Relaxed structures from a DFT study of interstitial Si at the Lomer edge dislocation in Si (Fd-3m)

They can include metastable forms and reference structures, such as a clean host or a free molecule. Learned potentials proposed many of the starting structures, and made any amorphous part.

The defect in the dipole's cell (Si561), relaxed in r2SCAN:
561
Lattice="19.118 -19.3038 -1.9265 19.1181 19.3038 1.9234 0 0 15.3992" pbc="T T T"
Si 19.225 -17.237 0.003
Si 21.236 -15.858 0
Si 17.445 -15.793 0.019
Si 15.889 -11.684 -0.001
Si 19.632 -11.73 0.001
Si 23.468 -11.728 -0.002
Si 12.122 -11.567 -0.002
Si 25.443 -10.363 -0.001
Si 14.043 -10.3 -0.001
Si 17.777 -10.321 -0.001
Si 21.55 -10.339 -0.001
Si 8.271 -6.48 0
Si 12.105 -6.478 0
Si 15.809 -6.316 0
Si 19.502 -6.2 0.001
Si 23.354 -6.179 0.007
Si 27.29 -6.051 0.015
Si 31.252 -6 -0.023
Si 10.188 -5.242 0
Si 6.492 -5.028 0
Si 13.885 -5.027 0
Si 17.554 -4.817 -0.001
Si 21.357 -4.808 0
Si 25.223 -4.746 0.003
Si 33.351 -4.737 0.004
Si 29.225 -4.589 0.011
Si 9.003 -1.247 0
Si 11.382 -1.246 0
Si 5.429 -0.764 0.001
Si 14.959 -0.762 0
Si 1.577 -0.702 0.003
Si 18.821 -0.706 0.001
Si 22.68 -0.665 0.003
Si 35.965 -0.656 0.004
Si 26.601 -0.567 -0.008
Si 32.204 -0.417 0.072
Si 18.867 -18.586 1.923
Si 17.607 -14.455 1.94
Si 21.406 -14.488 1.925
Si 19.551 -13.086 1.932
Si 23.403 -13.128 1.924
Si 15.827 -12.993 1.925
Si 10.189 -9.022 1.924
Si 14.04 -9.017 1.925
Si 17.771 -8.988 1.925
Si 21.539 -8.954 1.926
Si 25.43 -8.938 1.931
Si 29.303 -8.908 1.919
Si 8.26 -7.755 1.925
Si 12.118 -7.753 1.925
Si 15.881 -7.628 1.925
Si 19.611 -7.565 1.926
Si 23.449 -7.573 1.93
Si 27.347 -7.489 1.933
Si 10.191 -3.995 1.925
Si 6.586 -3.727 1.925
Si 13.797 -3.725 1.925
Si 17.372 -3.46 1.924
Si 21.192 -3.436 1.924
Si 25.133 -3.342 1.924
Si 33.493 -3.336 1.923
Si 29.303 -3.086 1.901
Si 8.504 -2.479 1.924
Si 11.878 -2.48 1.925
Si 4.996 -2.098 1.925
Si 15.388 -2.096 1.924
Si 19.178 -2.051 1.924
Si 23.03 -2.019 1.925
Si 35.598 -2.011 1.923
Si 27.028 -1.895 1.921
Si 31.624 -1.869 1.899
Si 7.947 1.9 1.925
Si 12.442 1.9 1.925
Si 3.957 2.029 1.927
Si 16.437 2.027 1.925
Si 20.292 2.059 1.926
Si 24.089 2.097 1.926
Si 27.624 2.443 1.913
Si 31.014 2.449 1.912
Si 10.194 3.12 1.925
Si 14.335 3.35 1.925
Si 6.056 3.351 1.925
Si 18.278 3.442 1.925
Si 22.106 3.46 1.925
Si 25.706 3.702 1.92
Si 32.927 3.717 1.926
Si 29.317 3.96 1.914
Si 8.256 7.495 1.924
Si 12.127 7.497 1.923
Si 16.032 7.579 1.924
Si 19.877 7.562 1.923
Si 23.616 7.61 1.92
Si 27.381 7.731 1.921
Si 10.189 8.941 1.923
Si 14.053 8.948 1.923
Si 17.955 8.958 1.924
Si 21.727 8.975 1.922
Si 25.459 8.998 1.922
Si 29.309 9.002 1.922
Si 23.685 12.985 1.924
Si 16.122 13.137 1.927
Si 19.986 13.104 1.925
Si 18.13 14.502 1.923
Si 21.939 14.485 1.924
Si 34.597 2.168 1.971
Si 19.213 -17.243 3.848
Si 21.227 -15.861 3.847
Si 17.407 -15.831 3.847
Si 15.888 -11.681 3.85
Si 12.118 -11.568 3.85
Si 14.04 -10.301 3.85
Si 8.272 -6.48 3.85
Si 12.109 -6.477 3.849
Si 15.817 -6.314 3.849
Si 19.517 -6.195 3.849
Si 23.384 -6.164 3.849
Si 27.344 -6.019 3.843
Si 31.274 -6.016 3.843
Si 10.19 -5.242 3.85
Si 6.491 -5.029 3.85
Si 13.89 -5.027 3.849
Si 17.566 -4.817 3.848
Si 21.38 -4.806 3.849
Si 25.274 -4.736 3.848
Si 33.347 -4.734 3.846
Si 29.314 -4.548 3.838
Si 9.002 -1.246 3.849
Si 11.382 -1.246 3.85
Si 14.966 -0.763 3.849
Si 18.834 -0.708 3.849
Si 22.706 -0.666 3.85
Si 35.923 -0.659 3.849
Si 26.653 -0.546 3.848
Si 31.984 -0.535 3.843
Si 7.552 0.548 3.849
Si 12.834 0.548 3.849
Si 3.617 0.673 3.85
Si 16.772 0.672 3.849
Si 20.643 0.713 3.849
Si 24.518 0.763 3.848
Si 34.124 0.781 3.849
Si 28.125 1.231 3.848
Si 30.51 1.239 3.847
Si 10.194 4.582 3.849
Si 6.177 4.749 3.85
Si 14.212 4.749 3.849
Si 18.103 4.813 3.849
Si 21.922 4.815 3.849
Si 25.61 5.007 3.845
Si 33.016 5.022 3.847
Si 29.313 5.216 3.839
Si 8.235 6.047 3.85
Si 12.153 6.048 3.849
Si 16.103 6.176 3.849
Si 19.971 6.195 3.849
Si 23.682 6.299 3.847
Si 27.394 6.455 3.845
Si 31.228 6.463 3.846
Si 17.959 10.347 3.85
Si 21.728 10.311 3.848
Si 25.458 10.281 3.849
Si 14.05 10.39 3.843
Si 19.886 11.736 3.849
Si 23.617 11.671 3.849
Si 12.12 11.85 3.837
Si 22.13 15.841 3.849
Si 18.312 15.87 3.849
Si 20.327 17.255 3.848
Si 19.638 -11.721 3.85
Si 23.469 -11.729 3.851
Si 25.444 -10.366 3.853
Si 17.777 -10.321 3.85
Si 21.554 -10.335 3.851
Si 5.42 -0.765 3.85
Si 1.555 -0.706 3.85
Si 16.044 11.737 3.85
Si 18.867 -18.586 5.772
Si 17.605 -14.458 5.756
Si 21.404 -14.491 5.77
Si 19.549 -13.09 5.765
Si 23.4 -13.134 5.771
Si 15.826 -12.995 5.773
Si 10.19 -9.021 5.775
Si 14.042 -9.016 5.774
Si 17.775 -8.985 5.774
Si 21.548 -8.947 5.774
Si 25.447 -8.922 5.772
Si 29.311 -8.909 5.772
Si 8.261 -7.755 5.775
Si 12.119 -7.753 5.774
Si 15.885 -7.627 5.774
Si 19.618 -7.562 5.773
Si 23.463 -7.562 5.773
Si 27.374 -7.464 5.772
Si 10.191 -3.995 5.774
Si 6.584 -3.727 5.774
Si 13.799 -3.725 5.774
Si 17.377 -3.46 5.773
Si 21.202 -3.435 5.773
Si 25.15 -3.34 5.772
Si 33.475 -3.336 5.772
Si 29.313 -3.095 5.772
Si 8.503 -2.479 5.774
Si 11.879 -2.48 5.774
Si 4.992 -2.099 5.774
Si 15.392 -2.097 5.773
Si 19.185 -2.052 5.773
Si 23.042 -2.019 5.773
Si 35.583 -2.015 5.771
Si 27.047 -1.894 5.772
Si 31.583 -1.886 5.772
Si 7.945 1.9 5.774
Si 12.443 1.9 5.774
Si 3.95 2.026 5.774
Si 16.44 2.026 5.773
Si 20.297 2.057 5.773
Si 24.097 2.095 5.773
Si 34.538 2.111 5.771
Si 27.627 2.465 5.772
Si 31.007 2.469 5.773
Si 10.194 3.119 5.774
Si 6.052 3.349 5.774
Si 14.336 3.35 5.774
Si 18.28 3.442 5.774
Si 22.111 3.458 5.773
Si 25.703 3.709 5.773
Si 32.926 3.72 5.772
Si 29.315 3.981 5.773
Si 8.259 7.496 5.774
Si 12.128 7.498 5.773
Si 16.03 7.581 5.772
Si 19.877 7.562 5.774
Si 23.615 7.61 5.773
Si 27.382 7.728 5.773
Si 10.193 8.945 5.772
Si 14.052 8.952 5.771
Si 17.956 8.958 5.774
Si 21.727 8.976 5.773
Si 25.46 8.995 5.774
Si 29.307 9.002 5.773
Si 23.684 12.986 5.773
Si 16.119 13.141 5.774
Si 19.983 13.105 5.774
Si 18.123 14.498 5.773
Si 21.935 14.484 5.773
Si 19.225 -17.238 7.693
Si 21.236 -15.86 7.696
Si 17.444 -15.795 7.677
Si 15.889 -11.685 7.699
Si 19.631 -11.732 7.693
Si 23.467 -11.73 7.692
Si 12.122 -11.568 7.7
Si 25.443 -10.367 7.69
Si 14.043 -10.301 7.698
Si 17.777 -10.323 7.697
Si 21.549 -10.342 7.692
Si 8.272 -6.479 7.699
Si 12.109 -6.477 7.699
Si 15.817 -6.314 7.698
Si 19.518 -6.195 7.697
Si 23.384 -6.164 7.696
Si 27.344 -6.019 7.701
Si 31.275 -6.016 7.701
Si 10.19 -5.241 7.699
Si 6.491 -5.028 7.699
Si 13.89 -5.026 7.698
Si 17.566 -4.817 7.697
Si 21.38 -4.806 7.697
Si 25.274 -4.736 7.697
Si 33.347 -4.734 7.697
Si 29.314 -4.548 7.706
Si 9.002 -1.246 7.698
Si 11.382 -1.246 7.699
Si 5.42 -0.765 7.699
Si 14.966 -0.763 7.697
Si 1.555 -0.706 7.698
Si 18.834 -0.707 7.697
Si 22.706 -0.666 7.696
Si 35.923 -0.659 7.694
Si 26.653 -0.546 7.697
Si 31.984 -0.535 7.7
Si 7.552 0.548 7.698
Si 12.834 0.548 7.698
Si 3.617 0.673 7.699
Si 16.772 0.672 7.698
Si 20.643 0.713 7.697
Si 24.518 0.763 7.698
Si 34.124 0.781 7.694
Si 28.125 1.231 7.696
Si 30.51 1.239 7.699
Si 10.195 4.582 7.698
Si 6.178 4.749 7.698
Si 14.211 4.749 7.698
Si 18.102 4.814 7.698
Si 21.922 4.814 7.697
Si 25.61 5.006 7.701
Si 33.015 5.021 7.697
Si 29.313 5.215 7.707
Si 8.236 6.047 7.698
Si 12.153 6.049 7.698
Si 16.101 6.179 7.698
Si 19.972 6.195 7.698
Si 23.683 6.298 7.699
Si 27.394 6.454 7.701
Si 31.227 6.462 7.699
Si 17.958 10.348 7.699
Si 21.728 10.311 7.699
Si 25.459 10.281 7.698
Si 14.055 10.385 7.698
Si 16.043 11.739 7.698
Si 19.885 11.737 7.699
Si 23.617 11.672 7.698
Si 12.13 11.84 7.698
Si 22.125 15.841 7.698
Si 18.303 15.87 7.698
Si 20.32 17.253 7.698
Si 18.893 -18.581 9.621
Si 17.603 -14.461 9.618
Si 21.407 -14.488 9.621
Si 19.548 -13.091 9.62
Si 23.403 -13.129 9.62
Si 15.826 -12.997 9.624
Si 10.19 -9.021 9.624
Si 14.041 -9.017 9.623
Si 17.771 -8.988 9.621
Si 21.537 -8.957 9.617
Si 25.43 -8.939 9.613
Si 29.303 -8.909 9.624
Si 8.261 -7.755 9.624
Si 12.119 -7.753 9.623
Si 15.882 -7.628 9.622
Si 19.611 -7.565 9.62
Si 23.448 -7.575 9.614
Si 27.346 -7.49 9.611
Si 10.191 -3.995 9.624
Si 6.586 -3.727 9.623
Si 13.798 -3.725 9.623
Si 17.372 -3.46 9.622
Si 21.192 -3.436 9.621
Si 25.133 -3.342 9.62
Si 33.493 -3.336 9.621
Si 29.303 -3.086 9.642
Si 8.504 -2.479 9.623
Si 11.878 -2.479 9.623
Si 4.996 -2.098 9.624
Si 15.388 -2.096 9.622
Si 19.178 -2.051 9.622
Si 23.029 -2.019 9.62
Si 35.598 -2.011 9.62
Si 27.027 -1.895 9.624
Si 31.624 -1.869 9.644
Si 7.948 1.9 9.623
Si 12.442 1.9 9.623
Si 3.957 2.028 9.622
Si 16.437 2.027 9.622
Si 20.291 2.059 9.62
Si 24.089 2.097 9.621
Si 34.596 2.166 9.572
Si 27.624 2.442 9.632
Si 31.014 2.449 9.633
Si 10.195 3.12 9.623
Si 6.056 3.351 9.622
Si 14.335 3.35 9.623
Si 18.277 3.443 9.622
Si 22.106 3.459 9.622
Si 25.706 3.702 9.626
Si 32.927 3.717 9.619
Si 29.317 3.959 9.632
Si 8.258 7.495 9.623
Si 12.128 7.498 9.624
Si 16.031 7.581 9.625
Si 19.878 7.56 9.623
Si 23.616 7.609 9.625
Si 27.381 7.731 9.625
Si 10.192 8.944 9.624
Si 14.052 8.952 9.626
Si 17.956 8.957 9.623
Si 21.728 8.974 9.624
Si 25.459 8.997 9.623
Si 29.309 9.001 9.623
Si 23.684 12.986 9.622
Si 16.119 13.141 9.623
Si 19.983 13.106 9.623
Si 18.123 14.499 9.623
Si 21.935 14.484 9.623
Si 19.227 -17.237 11.548
Si 21.237 -15.857 11.547
Si 17.436 -15.806 11.547
Si 15.89 -11.684 11.548
Si 19.633 -11.73 11.547
Si 23.468 -11.728 11.546
Si 12.123 -11.568 11.549
Si 25.443 -10.364 11.545
Si 14.044 -10.3 11.548
Si 17.778 -10.321 11.548
Si 21.55 -10.339 11.546
Si 8.271 -6.48 11.548
Si 12.106 -6.478 11.548
Si 15.81 -6.316 11.547
Si 19.502 -6.2 11.544
Si 23.353 -6.18 11.536
Si 27.29 -6.052 11.528
Si 10.188 -5.242 11.548
Si 6.492 -5.028 11.548
Si 13.885 -5.027 11.548
Si 17.554 -4.817 11.547
Si 21.357 -4.808 11.545
Si 25.222 -4.747 11.54
Si 33.351 -4.737 11.54
Si 29.225 -4.591 11.531
Si 9.003 -1.247 11.548
Si 11.382 -1.246 11.548
Si 5.429 -0.764 11.548
Si 14.959 -0.762 11.546
Si 1.577 -0.703 11.546
Si 18.821 -0.706 11.545
Si 22.679 -0.665 11.542
Si 35.965 -0.656 11.539
Si 32.203 -0.418 11.471
Si 7.557 0.55 11.548
Si 12.831 0.549 11.547
Si 3.63 0.676 11.547
Si 16.765 0.673 11.546
Si 20.629 0.716 11.544
Si 24.495 0.763 11.545
Si 34.245 0.874 11.492
Si 28.127 1.18 11.548
Si 10.194 4.582 11.548
Si 6.178 4.749 11.547
Si 14.212 4.748 11.548
Si 18.104 4.812 11.548
Si 21.923 4.814 11.548
Si 33.017 5.014 11.547
Si 29.315 5.216 11.549
Si 8.235 6.047 11.547
Si 12.153 6.048 11.548
Si 16.104 6.175 11.548
Si 19.972 6.194 11.548
Si 27.395 6.454 11.549
Si 31.232 6.46 11.548
Si 17.959 10.346 11.547
Si 21.727 10.312 11.547
Si 25.458 10.282 11.548
Si 16.044 11.736 11.547
Si 19.885 11.737 11.547
Si 23.616 11.672 11.547
Si 22.13 15.842 11.547
Si 18.312 15.87 11.547
Si 20.327 17.255 11.547
Si 31.252 -6 11.567
Si 26.6 -0.567 11.553
Si 30.514 1.186 11.562
Si 25.615 5.001 11.553
Si 23.687 6.294 11.551
Si 14.05 10.389 11.553
Si 12.12 11.85 11.559
Si 18.893 -18.58 13.474
Si 17.603 -14.461 13.477
Si 21.406 -14.488 13.473
Si 19.548 -13.09 13.474
Si 23.402 -13.129 13.472
Si 15.826 -12.997 13.473
Si 10.19 -9.021 13.473
Si 14.041 -9.016 13.473
Si 17.772 -8.987 13.473
Si 21.539 -8.953 13.472
Si 25.433 -8.931 13.472
Si 29.3 -8.911 13.472
Si 8.26 -7.754 13.474
Si 12.119 -7.752 13.473
Si 15.882 -7.627 13.473
Si 19.612 -7.562 13.472
Si 23.451 -7.567 13.472
Si 27.352 -7.477 13.472
Si 10.189 -3.997 13.474
Si 6.593 -3.728 13.474
Si 13.787 -3.728 13.473
Si 17.34 -3.463 13.472
Si 21.112 -3.447 13.472
Si 24.922 -3.382 13.471
Si 33.655 -3.386 13.471
Si 28.81 -3.237 13.47
Si 8.507 -2.479 13.473
Si 11.873 -2.48 13.474
Si 5.011 -2.097 13.474
Si 15.369 -2.096 13.473
Si 19.133 -2.052 13.473
Si 22.915 -2.023 13.472
Si 26.752 -1.975 13.472
Si 35.681 -2.016 13.471
Si 32.162 -1.63 13.472
Si 29.92 -1.158 13.465
Si 7.949 1.9 13.473
Si 12.442 1.9 13.473
Si 3.958 2.029 13.474
Si 16.438 2.027 13.473
Si 20.294 2.058 13.473
Si 24.093 2.095 13.473
Si 34.586 2.151 13.471
Si 27.649 2.431 13.472
Si 31.007 2.445 13.473
Si 10.195 3.12 13.473
Si 14.335 3.35 13.473
Si 6.057 3.351 13.473
Si 18.28 3.441 13.473
Si 22.109 3.459 13.473
Si 25.721 3.687 13.473
Si 32.926 3.709 13.472
Si 29.322 3.966 13.473
Si 8.256 7.494 13.473
Si 12.127 7.497 13.474
Si 16.032 7.578 13.473
Si 19.877 7.561 13.473
Si 23.615 7.611 13.473
Si 27.382 7.732 13.473
Si 10.189 8.941 13.474
Si 14.053 8.948 13.474
Si 17.955 8.958 13.473
Si 21.727 8.976 13.473
Si 25.459 8.998 13.473
Si 29.31 9.002 13.472
Si 23.685 12.986 13.471
Si 16.122 13.137 13.47
Si 19.986 13.105 13.471
Si 18.13 14.502 13.473
Si 21.939 14.486 13.473
Si 7.557 0.55 15.399
Si 12.831 0.549 15.399
Si 3.63 0.676 15.401
Si 16.765 0.673 15.399
Si 20.629 0.715 15.401
Si 24.496 0.763 15.401
Si 28.127 1.18 15.396
Si 30.513 1.186 15.384
Si 10.194 4.582 15.399
Si 6.177 4.749 15.399
Si 14.212 4.748 15.399
Si 18.104 4.812 15.398
Si 21.923 4.814 15.398
Si 25.615 5.001 15.392
Si 33.018 5.014 15.397
Si 29.315 5.217 15.396
Si 8.234 6.047 15.399
Si 12.153 6.047 15.398
Si 16.104 6.175 15.398
Si 19.972 6.195 15.398
Si 23.687 6.294 15.395
Si 27.395 6.454 15.396
Si 31.232 6.46 15.396
Si 17.957 10.349 15.398
Si 21.726 10.313 15.397
Si 25.457 10.283 15.397
Si 14.053 10.384 15.398
Si 16.041 11.739 15.398
Si 19.884 11.739 15.398
Si 23.616 11.674 15.397
Si 12.122 11.835 15.398
Si 22.154 15.84 15.398
Si 18.376 15.87 15.398
Si 20.366 17.259 15.398
Si 34.246 0.875 15.451
